Relaxed structures: K0.5Na0.5TaO3/CaHfO3 on K0.5Na0.5TaO3(001)

Each layer is strained to the substrate's lattice, and an alloy is one ordered cell. In a superlattice, the layers' middles were held while the interfaces relaxed.

A superlattice of the two layers (Ca11Hf11K7Na6O72Ta13), relaxed in r2SCAN:
120
Lattice="5.567 0 0 0 5.567 0 0 0 47.9538" pbc="T T T"
Hf 5.565 5.564 0.016
O 3.885 1.248 0.389
O 4.321 3.98 0.409
Ca 5.507 2.575 1.942
O 0.481 0.235 2.023
O 2.285 2.896 1.99
Ca 2.786 5.329 1.987
O 3.824 1.055 3.618
O 4.482 3.855 3.577
Hf 5.538 0.009 4.028
Hf 2.789 2.776 4.029
O 1.681 4.467 4.409
O 1.085 1.683 4.465
Ca 2.714 0.251 6.01
O 3.344 2.585 6.026
Ca 0.057 3.038 6.03
O 4.997 5.357 6.032
O 1.092 1.688 7.601
O 1.691 4.472 7.601
Hf 0 0 8.038
Hf 2.784 2.784 8.038
O 3.876 1.095 8.475
O 4.475 3.879 8.475
O 0.562 0.202 10.047
Ca 5.51 2.528 10.047
O 2.221 2.985 10.047
Ca 2.841 5.312 10.047
O 3.876 1.095 11.62
O 4.475 3.879 11.62
Hf 0 0 12.057
Hf 2.784 2.784 12.057
O 1.092 1.688 12.494
O 1.691 4.472 12.494
Ca 2.726 0.255 14.066
O 3.346 2.582 14.066
Ca 0.057 3.039 14.066
O 5.005 5.365 14.066
O 1.091 1.682 15.611
O 1.676 4.467 15.646
Hf 5.55 0.014 16.066
Hf 2.779 2.78 16.065
O 3.846 1.075 16.482
O 4.468 3.879 16.535
O 0.527 0.25 18.069
Ca 5.485 2.571 18.145
O 2.236 2.929 18.065
Ca 2.804 5.312 18.101
O 3.884 1.139 19.645
O 4.44 3.907 19.797
Hf 0.021 0.02 20.05
Hf 2.719 2.766 20.062
O 1.676 4.49 20.224
O 0.982 1.787 20.506
K 2.768 0.108 22.109
Ca 5.535 3 22.134
O 3.146 2.826 22.183
O 5.37 5.389 22.194
O 1.245 1.567 23.895
O 1.51 4.276 24.016
Ta 5.566 0.062 24.11
Ta 2.819 2.838 24.112
O 4.072 1.277 24.206
O 4.362 4.014 24.324
O 0.134 0.09 26.102
O 2.63 2.736 26.098
K 2.803 5.553 26.124
Na 0.036 2.782 26.169
O 4.146 1.365 28.05
O 4.238 4.121 27.974
Ta 0.013 0 28.081
Ta 2.783 2.779 28.08
O 1.432 4.217 28.11
O 1.332 1.46 28.19
K 2.785 0.005 30.07
O 2.854 2.818 30.062
Na 5.555 2.792 30.08
O 5.523 5.521 30.062
Ta 0 0 32.046
O 1.344 1.44 32.009
O 4.151 1.368 32.044
Ta 2.784 2.784 32.046
O 1.416 4.199 32.048
O 4.223 4.127 32.083
O 0.02 0.033 34.035
Na 0.003 2.78 34.035
O 2.754 2.761 34.035
K 2.786 5.564 34.035
Ta 0 0 36.023
O 4.151 1.368 36.025
Ta 2.784 2.784 36.023
O 4.223 4.127 35.986
O 1.416 4.199 36.021
O 1.344 1.44 36.06
K 2.781 0.003 38.012
O 2.813 2.806 38.012
Na 5.564 2.787 38.012
O 5.547 5.534 38.012
O 1.338 1.45 39.929
Ta 0.004 0.002 40.008
O 4.145 1.364 40.014
Ta 2.778 2.783 39.996
O 1.427 4.207 39.984
O 4.232 4.118 40.066
O 0.086 0.055 41.978
O 2.684 2.746 41.992
Na 0.017 2.775 41.965
K 2.797 5.562 41.98
O 4.267 4.097 43.822
O 4.151 1.354 43.916
Ta 0.007 0.008 43.988
Ta 2.807 2.797 43.964
O 1.461 4.217 44.029
O 1.347 1.464 44.103
Na 5.54 2.837 45.817
K 2.779 0.056 45.924
O 5.421 5.459 45.918
O 3.034 2.825 45.991
O 1.079 1.781 47.716
Ta 2.706 2.789 47.949
O 1.69 4.465 47.905
